Relaxed structures from a DFT study of interstitial Ga inside the layer in free-standing monolayer GaSe

They can include metastable forms and reference structures, such as a clean host or a free molecule. Learned potentials proposed many of the starting structures, and made any amorphous part.

A slab (Ga73Se72, charge +2, net moment 1 μB), relaxed in r2SCAN+rVV10:
145
Lattice="22.5035 0 0 -11.2517 19.4886 0 0 0 21" pbc="T T F"
Se 0.038 2.188 8.137
Se 3.773 2.172 8.108
Se 7.51 2.169 8.119
Se 11.247 2.169 8.119
Se 14.984 2.172 8.108
Se 18.72 2.188 8.142
Se 1.892 5.431 8.107
Se 5.636 5.42 8.117
Se 9.378 5.418 8.116
Se 13.121 5.42 8.117
Se 16.865 5.431 8.107
Se -1.873 5.506 8.135
Se -3.754 8.684 8.11
Se 0.008 8.684 8.11
Se 3.758 8.668 8.118
Se 7.505 8.662 8.115
Se 11.251 8.662 8.115
Se 14.999 8.668 8.119
Se -5.623 11.912 8.12
Se -1.873 11.914 8.121
Se 1.877 11.912 8.119
Se 5.626 11.905 8.118
Se 9.379 11.903 8.116
Se 13.131 11.905 8.119
Se -7.483 15.145 8.11
Se 3.737 15.144 8.109
Se 7.497 15.141 8.108
Se 11.26 15.141 8.108
Se -3.746 15.158 8.121
Se 0 15.158 8.121
Se -9.292 18.361 8.133
Se -5.602 18.402 8.11
Se -1.873 18.406 8.12
Se 1.856 18.401 8.109
Se 5.547 18.361 8.136
Se 9.379 18.371 8.148
Ga -1.871 3.364 9.188
Ga -11.142 19.436 9.187
Ga 7.398 19.435 9.188
Ga 3.831 0.024 9.286
Ga 7.519 0.008 9.283
Ga 11.239 0.008 9.283
Ga 14.925 0.024 9.286
Ga 1.951 3.293 9.285
Ga 5.654 3.265 9.282
Ga 9.379 3.261 9.284
Ga 13.102 3.265 9.282
Ga 16.805 3.294 9.286
Ga 3.779 6.513 9.282
Ga 7.513 6.504 9.283
Ga 11.244 6.504 9.283
Ga 14.978 6.513 9.283
Ga 0.06 6.553 9.285
Ga 18.698 6.552 9.286
Ga 5.638 9.741 9.283
Ga 9.379 9.735 9.283
Ga 13.119 9.74 9.284
Ga -1.873 9.757 9.284
Ga 1.891 9.756 9.283
Ga 16.867 9.755 9.283
Ga -3.748 12.994 9.284
Ga 0.002 12.994 9.284
Ga 3.751 12.978 9.282
Ga 7.503 12.964 9.282
Ga 11.254 12.964 9.282
Ga 15.006 12.978 9.283
Ga -5.613 16.236 9.284
Ga -1.873 16.242 9.284
Ga 1.867 16.236 9.283
Ga 5.609 16.164 9.286
Ga 9.379 16.156 9.287
Ga 13.149 16.165 9.286
Ga 20.63 1.072 10.499
Ga 3.831 0.023 11.714
Ga 7.519 0.008 11.718
Ga 11.239 0.008 11.717
Ga 14.926 0.024 11.714
Ga 1.951 3.292 11.713
Ga 5.655 3.265 11.717
Ga 9.379 3.261 11.717
Ga 13.103 3.265 11.718
Ga 16.805 3.294 11.713
Ga 3.779 6.513 11.717
Ga 7.513 6.503 11.717
Ga 11.244 6.503 11.717
Ga 14.978 6.513 11.718
Ga 0.06 6.553 11.714
Ga 18.698 6.552 11.714
Ga 5.638 9.74 11.716
Ga 9.379 9.735 11.717
Ga 13.119 9.74 11.716
Ga -1.873 9.757 11.716
Ga 1.891 9.755 11.717
Ga 16.867 9.755 11.717
Ga -3.748 12.994 11.716
Ga 0.002 12.994 11.716
Ga 3.751 12.978 11.717
Ga 7.503 12.964 11.717
Ga 11.254 12.964 11.717
Ga 15.007 12.978 11.717
Ga -5.613 16.236 11.716
Ga -1.873 16.242 11.716
Ga 1.867 16.236 11.716
Ga 5.609 16.163 11.714
Ga 9.379 16.155 11.714
Ga 13.149 16.165 11.714
Ga -1.871 3.364 11.809
Ga -11.144 19.434 11.814
Ga 7.4 19.433 11.814
Se 0.038 2.187 12.861
Se 3.773 2.171 12.891
Se 7.51 2.169 12.882
Se 11.248 2.169 12.882
Se 14.984 2.172 12.892
Se 18.721 2.188 12.857
Se 1.892 5.43 12.891
Se 5.636 5.42 12.883
Se 9.379 5.417 12.885
Se 13.121 5.42 12.883
Se 16.866 5.431 12.892
Se -1.872 5.505 12.864
Se -3.753 8.683 12.89
Se 0.008 8.684 12.89
Se 3.758 8.667 12.881
Se 7.505 8.662 12.885
Se 11.252 8.662 12.885
Se 15 8.668 12.881
Se -5.623 11.911 12.88
Se -1.873 11.913 12.88
Se 1.877 11.912 12.88
Se 5.627 11.905 12.881
Se 9.379 11.902 12.883
Se 13.131 11.905 12.881
Se -7.483 15.144 12.89
Se 3.737 15.144 12.89
Se 7.497 15.139 12.892
Se 11.261 15.14 12.893
Se -3.746 15.158 12.88
Se 0 15.158 12.88
Se -9.292 18.361 12.867
Se -5.602 18.401 12.89
Se -1.873 18.406 12.881
Se 1.856 18.401 12.891
Se 5.547 18.361 12.864
Se 9.38 18.369 12.855

A slab (Ga73Se72, net moment 1 μB), relaxed in r2SCAN+rVV10:
145
Lattice="22.5035 0 0 -11.2517 19.4886 0 0 0 21" pbc="T T F"
Se -1.905 5.567 8.034
Se -7.39 15.061 8.042
Se 3.718 2.147 8.137
Se 7.487 2.16 8.119
Se 11.239 2.166 8.12
Se 14.982 2.169 8.117
Se 18.72 2.204 8.121
Se -0.045 2.264 8.088
Se 1.875 5.428 8.125
Se 5.614 5.405 8.119
Se 9.368 5.409 8.121
Se 13.118 5.414 8.123
Se 16.865 5.437 8.118
Se -3.761 8.698 8.116
Se 0.012 8.696 8.117
Se 3.752 8.668 8.115
Se 7.495 8.651 8.121
Se 11.247 8.654 8.123
Se 15.001 8.662 8.122
Se -5.602 11.887 8.116
Se -1.861 11.92 8.119
Se 1.886 11.923 8.119
Se 5.626 11.903 8.121
Se 9.369 11.89 8.119
Se 13.141 11.888 8.119
Se 7.487 15.137 8.101
Se 11.268 15.11 8.123
Se -3.717 15.153 8.119
Se 0.016 15.162 8.119
Se 3.76 15.164 8.128
Se -9.311 18.32 8.081
Se -5.615 18.399 8.128
Se -1.87 18.404 8.115
Se 1.87 18.409 8.121
Se 5.603 18.404 8.098
Se 9.397 18.415 8.193
Ga -1.923 3.448 9.201
Ga -9.238 16.106 9.207
Ga 11.247 0.002 9.281
Ga 14.994 0.002 9.278
Ga 18.692 0.022 9.307
Ga 5.604 3.236 9.276
Ga 9.362 3.244 9.28
Ga 13.111 3.249 9.282
Ga 1.838 3.254 9.281
Ga 16.841 3.274 9.275
Ga -3.773 6.548 9.276
Ga 0.001 6.532 9.265
Ga 3.75 6.507 9.278
Ga 7.49 6.486 9.28
Ga 11.242 6.491 9.284
Ga 14.989 6.503 9.284
Ga 5.625 9.74 9.282
Ga 9.369 9.729 9.283
Ga 13.125 9.73 9.285
Ga 16.873 9.744 9.292
Ga -1.872 9.759 9.28
Ga 1.889 9.763 9.281
Ga -7.47 12.949 9.279
Ga 11.256 12.948 9.277
Ga -3.738 12.989 9.281
Ga 0.012 13 9.283
Ga 3.759 12.997 9.284
Ga 7.498 12.983 9.28
Ga -5.597 16.224 9.268
Ga -1.854 16.244 9.282
Ga 1.883 16.246 9.284
Ga 5.636 16.247 9.282
Ga 9.365 16.177 9.306
Ga -7.516 19.455 9.283
Ga -3.742 19.484 9.279
Ga 11.468 18.083 9.842
Ga 21.366 0.909 9.862
Ga 7.512 -0.002 11.708
Ga 11.248 0.001 11.712
Ga 14.998 0 11.712
Ga 18.732 0.011 11.737
Ga 5.624 3.247 11.707
Ga 9.369 3.246 11.712
Ga 13.118 3.249 11.714
Ga -1.885 3.269 11.665
Ga 1.88 3.261 11.713
Ga 16.855 3.265 11.704
Ga -3.75 6.51 11.709
Ga -0.013 6.507 11.7
Ga 3.753 6.507 11.707
Ga 7.495 6.491 11.712
Ga 11.245 6.493 11.715
Ga 14.995 6.501 11.715
Ga -5.628 9.744 11.721
Ga 5.625 9.741 11.713
Ga 9.372 9.736 11.715
Ga 13.127 9.736 11.716
Ga -1.874 9.752 11.711
Ga 1.883 9.754 11.712
Ga -7.489 12.986 11.712
Ga -3.744 12.99 11.713
Ga 0.007 12.998 11.714
Ga 3.755 12.993 11.714
Ga 7.498 12.988 11.714
Ga 11.255 12.965 11.706
Ga -9.363 16.224 11.669
Ga -5.623 16.225 11.703
Ga -1.865 16.243 11.713
Ga 1.878 16.245 11.714
Ga 5.634 16.246 11.721
Ga 9.375 16.218 11.737
Ga -7.491 19.485 11.716
Ga 11.226 19.465 11.972
Se 18.751 2.196 12.843
Se 11.276 15.142 12.846
Se -0.003 2.247 12.934
Se 3.749 2.165 12.869
Se 7.495 2.162 12.871
Se 11.244 2.166 12.873
Se 14.995 2.168 12.871
Se -1.88 5.439 12.874
Se 1.871 5.432 12.859
Se 5.619 5.41 12.871
Se 9.37 5.41 12.874
Se 13.122 5.413 12.875
Se 16.876 5.425 12.868
Se -3.748 8.67 12.875
Se 0.004 8.67 12.863
Se 3.751 8.665 12.876
Se 7.497 8.655 12.874
Se 11.249 8.657 12.876
Se 15.001 8.661 12.882
Se -5.617 11.908 12.877
Se -1.868 11.914 12.874
Se 1.88 11.915 12.876
Se 5.626 11.903 12.873
Se 9.375 11.902 12.872
Se 13.136 11.902 12.87
Se -7.482 15.141 12.876
Se 7.483 15.135 12.897
Se -3.741 15.157 12.865
Se 0.007 15.16 12.877
Se 3.753 15.16 12.869
Se -9.304 18.359 12.945
Se -5.612 18.395 12.86
Se -1.872 18.406 12.877
Se 1.87 18.411 12.872
Se 5.597 18.402 12.898
Se 9.297 18.36 12.966

A slab (Ga73Se72, net moment 1 μB), relaxed in r2SCAN+rVV10:
145
Lattice="22.5035 0 0 -11.2517 19.4886 0 0 0 21" pbc="T T F"
Se -9.21 18.352 8.03
Se 1.756 18.364 8.049
Se 0.062 2.174 8.127
Se 3.79 2.164 8.119
Se 7.515 2.167 8.122
Se 11.24 2.166 8.121
Se 14.966 2.177 8.126
Se -1.854 5.434 8.095
Se 1.901 5.429 8.117
Se 5.643 5.421 8.122
Se 9.385 5.422 8.123
Se 13.127 5.429 8.12
Se 16.879 5.436 8.106
Se -3.738 8.651 8.129
Se 0.018 8.664 8.121
Se 3.771 8.673 8.119
Se 7.515 8.672 8.121
Se 11.258 8.673 8.122
Se 15.01 8.666 8.121
Se -5.606 11.894 8.118
Se -1.866 11.895 8.118
Se 1.885 11.906 8.113
Se 5.642 11.925 8.118
Se 9.388 11.925 8.12
Se 13.145 11.905 8.116
Se -7.463 15.13 8.119
Se -3.735 15.142 8.119
Se -0.006 15.134 8.118
Se 3.754 15.153 8.131
Se 7.515 15.197 8.139
Se 11.279 15.151 8.126
Se -5.574 18.397 8.117
Se -1.891 18.398 8.116
Se 5.533 18.392 8.078
Se 9.498 18.398 8.1
Se 18.759 2.143 8.198
Ga -11.032 19.426 9.199
Ga 3.588 19.44 9.215
Ga 7.519 0.005 9.292
Ga -1.816 3.293 9.31
Ga 1.929 3.268 9.277
Ga 5.651 3.257 9.284
Ga 9.378 3.258 9.285
Ga 13.099 3.268 9.28
Ga 16.84 3.289 9.309
Ga -3.735 6.484 9.284
Ga 0.017 6.502 9.278
Ga 3.772 6.51 9.281
Ga 7.514 6.508 9.283
Ga 11.255 6.51 9.284
Ga 15.007 6.506 9.281
Ga -5.613 9.736 9.284
Ga -1.862 9.736 9.283
Ga 1.893 9.748 9.28
Ga 13.137 9.748 9.282
Ga 5.643 9.76 9.279
Ga 9.386 9.76 9.281
Ga -7.478 12.971 9.283
Ga -3.736 12.979 9.282
Ga 0.006 12.974 9.281
Ga 3.756 12.987 9.278
Ga 7.515 13.018 9.277
Ga 11.275 12.989 9.279
Ga -9.332 16.223 9.266
Ga -5.6 16.231 9.281
Ga -1.87 16.232 9.281
Ga 1.861 16.226 9.27
Ga 5.619 16.271 9.285
Ga 9.415 16.27 9.283
Ga -7.43 19.482 9.277
Ga -0.038 19.485 9.281
Ga 17.469 0.505 9.829
Ga 20.15 0.538 9.887
Ga 0.038 0.001 11.664
Ga 7.515 0.003 11.722
Ga -1.846 3.262 11.74
Ga 1.914 3.261 11.705
Ga 5.646 3.253 11.715
Ga 9.381 3.254 11.716
Ga 13.114 3.26 11.709
Ga 16.869 3.26 11.74
Ga -3.735 6.487 11.722
Ga 0.011 6.5 11.713
Ga 3.768 6.505 11.712
Ga 7.513 6.504 11.715
Ga 11.258 6.505 11.715
Ga 15.011 6.504 11.715
Ga -5.615 9.742 11.715
Ga -1.861 9.742 11.713
Ga 1.891 9.748 11.711
Ga 13.137 9.748 11.713
Ga 5.64 9.753 11.711
Ga 9.387 9.753 11.712
Ga -7.484 12.982 11.713
Ga -3.737 12.985 11.714
Ga 0.01 12.983 11.712
Ga 3.756 12.984 11.708
Ga 7.513 12.996 11.708
Ga 11.272 12.986 11.709
Ga -9.349 16.249 11.702
Ga -5.607 16.237 11.712
Ga -1.868 16.238 11.713
Ga 1.873 16.247 11.704
Ga 5.63 16.237 11.719
Ga 9.397 16.228 11.714
Ga -7.479 19.481 11.711
Ga 0 19.483 11.714
Ga 3.742 19.485 11.678
Ga 18.745 0.036 11.977
Se 0.039 2.154 12.844
Se 3.774 2.162 12.869
Se 7.513 2.169 12.882
Se 11.252 2.164 12.872
Se 14.988 2.153 12.851
Se -1.852 5.442 12.903
Se 1.893 5.421 12.871
Se 5.639 5.419 12.874
Se 9.386 5.42 12.876
Se 13.133 5.42 12.874
Se 16.879 5.442 12.895
Se -3.738 8.66 12.869
Se 0.019 8.665 12.87
Se 3.767 8.669 12.872
Se 7.513 8.67 12.873
Se 11.26 8.669 12.874
Se 15.009 8.667 12.875
Se -5.611 11.905 12.877
Se -1.864 11.904 12.876
Se 1.885 11.908 12.876
Se 5.638 11.917 12.872
Se 9.389 11.918 12.872
Se 13.142 11.909 12.878
Se -7.483 15.152 12.863
Se -3.738 15.15 12.873
Se 0.007 15.151 12.865
Se 3.747 15.151 12.859
Se 7.513 15.16 12.871
Se 11.282 15.153 12.861
Se -9.341 18.398 12.879
Se -5.607 18.401 12.875
Se -1.869 18.4 12.878
Se 1.862 18.398 12.879
Se 9.457 18.37 12.927
Se 18.763 2.259 12.97
Se 5.556 18.366 12.956

A slab (Ga73Se72, charge +1), relaxed in r2SCAN+rVV10:
145
Lattice="22.5035 0 0 -11.2517 19.4886 0 0 0 21" pbc="T T F"
Se -1.873 5.52 8.044
Se 5.535 18.352 8.043
Se 3.767 2.161 8.121
Se 7.507 2.168 8.119
Se 11.246 2.168 8.117
Se 14.986 2.161 8.114
Se 1.88 5.43 8.117
Se 5.629 5.416 8.121
Se 9.377 5.416 8.118
Se 13.125 5.416 8.119
Se 16.874 5.431 8.114
Se -3.758 8.684 8.122
Se 0.009 8.684 8.123
Se 3.757 8.667 8.118
Se 7.504 8.661 8.118
Se 11.251 8.662 8.118
Se 14.998 8.668 8.117
Se -5.624 11.912 8.114
Se -1.875 11.916 8.119
Se 1.874 11.912 8.113
Se 5.626 11.904 8.118
Se 9.378 11.907 8.122
Se 13.129 11.905 8.119
Se -7.487 15.142 8.127
Se 3.737 15.14 8.123
Se 7.49 15.146 8.118
Se 11.265 15.147 8.12
Se -3.747 15.157 8.121
Se -0.005 15.156 8.118
Se -9.287 18.355 8.054
Se -5.604 18.404 8.127
Se -1.876 18.405 8.114
Se 1.853 18.403 8.123
Se 0.019 2.173 8.178
Se 18.739 2.175 8.174
Se 9.378 18.387 8.178
Ga -1.873 3.426 9.23
Ga -11.099 19.4 9.24
Ga 7.346 19.4 9.227
Ga 7.52 0.007 9.285
Ga 11.234 0.007 9.283
Ga 1.927 3.28 9.286
Ga 5.644 3.255 9.283
Ga 9.378 3.256 9.283
Ga 13.11 3.254 9.28
Ga 16.826 3.279 9.28
Ga -3.765 6.531 9.276
Ga 0.017 6.531 9.278
Ga 3.765 6.51 9.282
Ga 7.507 6.5 9.282
Ga 11.248 6.5 9.281
Ga 14.99 6.509 9.28
Ga 5.634 9.741 9.283
Ga 9.378 9.739 9.283
Ga 13.121 9.742 9.283
Ga -1.875 9.76 9.283
Ga 1.891 9.758 9.282
Ga 16.864 9.758 9.282
Ga -3.751 12.993 9.283
Ga 0.001 12.993 9.282
Ga 3.748 12.974 9.283
Ga 7.498 12.975 9.283
Ga 11.256 12.976 9.284
Ga 15.007 12.974 9.285
Ga -9.355 16.211 9.283
Ga -5.613 16.234 9.287
Ga -1.875 16.242 9.283
Ga 1.863 16.233 9.283
Ga 5.604 16.211 9.279
Ga 9.377 16.182 9.286
Ga -7.464 19.486 9.283
Ga 3.715 19.485 9.276
Ga 20.629 1.083 10.516
Ga 7.521 0.006 11.716
Ga 11.235 0.006 11.713
Ga 1.928 3.279 11.71
Ga 5.644 3.254 11.716
Ga 9.378 3.255 11.715
Ga 13.113 3.253 11.713
Ga 16.829 3.277 11.703
Ga -3.766 6.531 11.715
Ga 0.015 6.533 11.717
Ga 3.764 6.509 11.715
Ga 7.507 6.499 11.715
Ga 11.249 6.499 11.714
Ga 14.991 6.508 11.713
Ga 5.633 9.742 11.715
Ga 9.378 9.74 11.715
Ga 13.123 9.741 11.715
Ga -1.874 9.76 11.713
Ga 1.89 9.758 11.713
Ga 16.865 9.757 11.713
Ga -3.751 12.993 11.715
Ga 0.001 12.993 11.714
Ga 3.747 12.975 11.713
Ga 7.498 12.976 11.715
Ga 11.257 12.976 11.717
Ga 15.008 12.974 11.716
Ga -9.353 16.208 11.722
Ga -5.613 16.234 11.717
Ga -1.875 16.242 11.715
Ga 1.863 16.233 11.713
Ga 5.604 16.21 11.718
Ga 9.378 16.183 11.709
Ga -7.461 19.486 11.722
Ga 3.714 19.485 11.715
Ga -1.873 3.441 11.753
Ga -11.086 19.395 11.763
Ga 7.336 19.391 11.751
Se 0.013 2.177 12.813
Se 18.741 2.173 12.805
Se 9.375 18.393 12.813
Se 3.766 2.163 12.882
Se 7.509 2.168 12.88
Se 11.249 2.167 12.879
Se 14.99 2.161 12.875
Se 1.879 5.43 12.879
Se 5.629 5.416 12.877
Se 9.378 5.416 12.878
Se 13.127 5.415 12.874
Se 16.876 5.427 12.875
Se -3.758 8.683 12.872
Se 0.009 8.685 12.874
Se 3.755 8.667 12.879
Se 7.504 8.661 12.878
Se 11.252 8.661 12.878
Se 15 8.665 12.878
Se -5.622 11.91 12.884
Se -1.874 11.916 12.878
Se 1.874 11.912 12.883
Se 5.625 11.905 12.879
Se 9.377 11.908 12.878
Se 13.13 11.904 12.881
Se -7.485 15.139 12.878
Se 3.736 15.14 12.874
Se 7.491 15.148 12.878
Se 11.263 15.148 12.882
Se -3.745 15.156 12.88
Se -0.004 15.156 12.878
Se -5.6 18.403 12.878
Se -1.873 18.404 12.884
Se 1.854 18.403 12.873
Se -1.876 5.523 12.952
Se -9.281 18.351 12.957
Se 5.532 18.353 12.952

A slab (Ga73Se72, charge +2, net moment 1 μB), relaxed in HSE06:
145
Lattice="22.6561 0 0 -11.328 19.6207 0 0 0 21" pbc="T T F"
Se 0.035 2.2 8.128
Se 3.796 2.186 8.103
Se 7.558 2.182 8.113
Se 11.321 2.182 8.112
Se 15.083 2.185 8.102
Se 18.845 2.198 8.133
Se -1.888 5.54 8.134
Se 1.904 5.465 8.102
Se 5.673 5.455 8.111
Se 9.44 5.452 8.109
Se 13.206 5.455 8.111
Se 16.976 5.464 8.102
Se -3.783 8.74 8.105
Se 0.005 8.74 8.105
Se 3.781 8.725 8.112
Se 7.554 8.719 8.109
Se 11.325 8.719 8.109
Se 15.098 8.725 8.112
Se -5.664 11.99 8.111
Se -1.889 11.992 8.114
Se 1.886 11.99 8.11
Se 5.662 11.984 8.112
Se 9.439 11.98 8.111
Se 13.217 11.984 8.112
Se -7.537 15.245 8.106
Se 3.759 15.244 8.104
Se 7.546 15.24 8.101
Se 11.333 15.24 8.102
Se -3.774 15.259 8.114
Se -0.004 15.259 8.114
Se -9.359 18.484 8.132
Se -5.643 18.525 8.106
Se -1.889 18.529 8.111
Se 1.865 18.525 8.105
Se 5.579 18.482 8.129
Se 9.439 18.493 8.136
Ga -1.886 3.382 9.161
Ga -11.225 19.567 9.162
Ga 7.445 19.561 9.161
Ga 3.856 0.025 9.275
Ga 7.568 0.006 9.271
Ga 11.31 0.006 9.271
Ga 15.022 0.024 9.274
Ga 1.963 3.314 9.274
Ga 5.692 3.286 9.27
Ga 9.44 3.281 9.271
Ga 13.187 3.286 9.27
Ga 16.915 3.314 9.275
Ga 7.562 6.546 9.271
Ga 11.317 6.546 9.271
Ga 0.062 6.597 9.274
Ga 3.804 6.557 9.27
Ga 15.075 6.557 9.27
Ga 18.818 6.596 9.274
Ga -1.889 9.823 9.271
Ga 1.902 9.821 9.27
Ga 5.674 9.805 9.271
Ga 9.44 9.798 9.271
Ga 13.205 9.805 9.271
Ga 16.977 9.821 9.27
Ga 7.551 13.048 9.27
Ga 11.328 13.048 9.27
Ga -3.777 13.08 9.272
Ga -0.001 13.08 9.271
Ga 3.772 13.062 9.27
Ga 15.106 13.062 9.271
Ga -5.653 16.344 9.272
Ga 1.875 16.343 9.271
Ga 5.644 16.268 9.273
Ga 9.44 16.263 9.274
Ga 13.234 16.269 9.275
Ga -1.889 16.351 9.272
Ga 20.762 1.079 10.498
Ga 3.856 0.025 11.726
Ga 7.569 0.006 11.73
Ga 11.31 0.006 11.73
Ga 15.023 0.024 11.726
Ga 1.964 3.313 11.727
Ga 5.692 3.286 11.731
Ga 9.44 3.281 11.729
Ga 13.187 3.286 11.73
Ga 16.916 3.314 11.728
Ga 7.562 6.546 11.729
Ga 11.317 6.546 11.729
Ga 0.061 6.597 11.726
Ga 3.804 6.557 11.73
Ga 15.076 6.557 11.73
Ga 18.818 6.597 11.725
Ga -1.889 9.823 11.728
Ga 1.902 9.821 11.729
Ga 5.674 9.805 11.729
Ga 9.44 9.798 11.729
Ga 13.205 9.805 11.729
Ga 16.977 9.821 11.729
Ga 7.551 13.048 11.73
Ga 11.328 13.048 11.73
Ga -3.777 13.08 11.728
Ga 0 13.08 11.728
Ga 3.772 13.062 11.729
Ga 15.106 13.062 11.73
Ga -5.653 16.344 11.729
Ga 1.875 16.343 11.728
Ga 5.644 16.268 11.725
Ga 9.439 16.263 11.727
Ga 13.234 16.268 11.726
Ga -1.889 16.351 11.728
Ga -1.885 3.38 11.844
Ga -11.227 19.567 11.844
Ga 7.447 19.565 11.844
Se 0.036 2.2 12.874
Se 3.797 2.186 12.899
Se 7.559 2.182 12.888
Se 11.321 2.182 12.888
Se 15.083 2.185 12.898
Se 18.845 2.2 12.872
Se -1.888 5.541 12.867
Se 1.904 5.465 12.898
Se 5.673 5.455 12.889
Se 9.44 5.452 12.891
Se 13.207 5.455 12.889
Se 16.976 5.465 12.898
Se -3.782 8.741 12.894
Se 0.005 8.741 12.895
Se 3.781 8.725 12.888
Se 7.554 8.719 12.891
Se 11.325 8.719 12.891
Se 15.098 8.725 12.888
Se -5.663 11.99 12.889
Se -1.889 11.993 12.885
Se 1.886 11.99 12.888
Se 5.662 11.984 12.887
Se 9.439 11.98 12.889
Se 13.217 11.984 12.888
Se -7.537 15.244 12.895
Se 3.76 15.244 12.893
Se 7.546 15.24 12.898
Se 11.332 15.24 12.899
Se -3.774 15.259 12.886
Se -0.003 15.258 12.886
Se -9.359 18.484 12.869
Se -5.643 18.525 12.896
Se -1.889 18.529 12.889
Se 1.866 18.525 12.895
Se 5.58 18.482 12.87
Se 9.439 18.493 12.868

A slab (Ga73Se72, charge +1), relaxed in HSE06:
145
Lattice="22.6561 0 0 -11.328 19.6207 0 0 0 21" pbc="T T F"
Se -1.888 5.56 8.04
Se -9.345 18.476 8.039
Se 5.568 18.476 8.04
Se 3.791 2.175 8.111
Se 7.558 2.182 8.111
Se 11.322 2.182 8.112
Se 15.089 2.176 8.112
Se 1.891 5.465 8.111
Se 5.666 5.452 8.114
Se 9.44 5.452 8.112
Se 13.214 5.452 8.115
Se 16.989 5.465 8.112
Se -3.784 8.742 8.117
Se 0.008 8.742 8.117
Se 3.781 8.724 8.111
Se 7.554 8.72 8.112
Se 11.326 8.719 8.112
Se 15.099 8.724 8.112
Se -5.662 11.992 8.106
Se -1.888 11.996 8.112
Se 1.886 11.992 8.106
Se 5.663 11.985 8.111
Se 9.44 11.988 8.115
Se 13.217 11.985 8.112
Se -7.538 15.243 8.117
Se 3.761 15.243 8.117
Se -3.771 15.258 8.112
Se -0.005 15.258 8.112
Se 7.54 15.251 8.112
Se 11.339 15.251 8.111
Se -5.641 18.527 8.116
Se -1.888 18.528 8.106
Se 1.865 18.527 8.117
Se 0.011 2.187 8.182
Se 18.868 2.186 8.187
Se 9.439 18.518 8.186
Ga -1.887 3.46 9.226
Ga -11.163 19.527 9.224
Ga 7.385 19.526 9.224
Ga 7.571 0.006 9.269
Ga 11.309 0.006 9.27
Ga 1.938 3.299 9.273
Ga 5.68 3.275 9.269
Ga 9.44 3.277 9.269
Ga 13.199 3.275 9.27
Ga 16.94 3.3 9.276
Ga 7.557 6.543 9.269
Ga 11.324 6.543 9.269
Ga -3.793 6.576 9.266
Ga 0.017 6.575 9.266
Ga 3.789 6.552 9.269
Ga 15.091 6.552 9.27
Ga -1.888 9.825 9.27
Ga 1.903 9.823 9.269
Ga 5.67 9.807 9.269
Ga 9.44 9.805 9.269
Ga 13.21 9.807 9.269
Ga 16.977 9.823 9.27
Ga -3.777 13.08 9.268
Ga 0.001 13.08 9.268
Ga 3.772 13.061 9.269
Ga 7.548 13.064 9.269
Ga 11.332 13.064 9.269
Ga 15.108 13.061 9.269
Ga -9.418 16.318 9.265
Ga -5.651 16.343 9.269
Ga 1.875 16.343 9.27
Ga 5.641 16.318 9.267
Ga 9.439 16.293 9.275
Ga -1.888 16.352 9.268
Ga -7.512 19.618 9.265
Ga 3.736 19.618 9.267
Ga 20.767 1.087 10.508
Ga 7.572 0.006 11.725
Ga 11.309 0.006 11.725
Ga 1.939 3.299 11.721
Ga 5.681 3.276 11.727
Ga 9.44 3.277 11.726
Ga 13.199 3.276 11.728
Ga 16.942 3.299 11.723
Ga 7.556 6.543 11.726
Ga 11.324 6.543 11.727
Ga -3.794 6.577 11.731
Ga 0.018 6.577 11.73
Ga 3.789 6.552 11.727
Ga 15.091 6.552 11.728
Ga -1.888 9.825 11.725
Ga 1.903 9.823 11.725
Ga 5.67 9.807 11.726
Ga 9.44 9.805 11.727
Ga 13.21 9.807 11.727
Ga 16.977 9.824 11.725
Ga -3.777 13.08 11.725
Ga 0.001 13.08 11.726
Ga 3.772 13.06 11.725
Ga 7.548 13.063 11.727
Ga 11.332 13.064 11.727
Ga 15.108 13.061 11.725
Ga -9.416 16.316 11.729
Ga -5.651 16.343 11.724
Ga 1.875 16.343 11.725
Ga 5.641 16.316 11.731
Ga 9.44 16.292 11.722
Ga -1.888 16.352 11.725
Ga -7.509 19.618 11.729
Ga 3.735 19.618 11.731
Ga -1.887 3.469 11.774
Ga -11.152 19.52 11.773
Ga 7.378 19.521 11.774
Se 0.01 2.185 12.81
Se 18.87 2.185 12.812
Se 9.441 18.52 12.808
Se 3.791 2.176 12.884
Se 7.558 2.182 12.884
Se 11.322 2.182 12.884
Se 15.089 2.175 12.886
Se 1.891 5.464 12.885
Se 5.666 5.452 12.882
Se 9.44 5.452 12.884
Se 13.214 5.452 12.882
Se 16.989 5.465 12.886
Se -3.785 8.743 12.878
Se 0.009 8.743 12.879
Se 3.78 8.724 12.884
Se 7.554 8.719 12.884
Se 11.326 8.719 12.884
Se 15.1 8.725 12.884
Se -5.662 11.992 12.888
Se -1.888 11.996 12.882
Se 1.886 11.992 12.888
Se 5.663 11.985 12.884
Se 9.44 11.988 12.882
Se 13.217 11.985 12.884
Se -7.536 15.241 12.878
Se 3.76 15.241 12.878
Se -3.771 15.258 12.882
Se -0.005 15.258 12.882
Se 7.541 15.25 12.885
Se 11.339 15.251 12.885
Se -5.639 18.527 12.878
Se -1.888 18.528 12.888
Se 1.864 18.526 12.879
Se -1.888 5.566 12.96
Se -9.338 18.472 12.96
Se 5.563 18.472 12.961
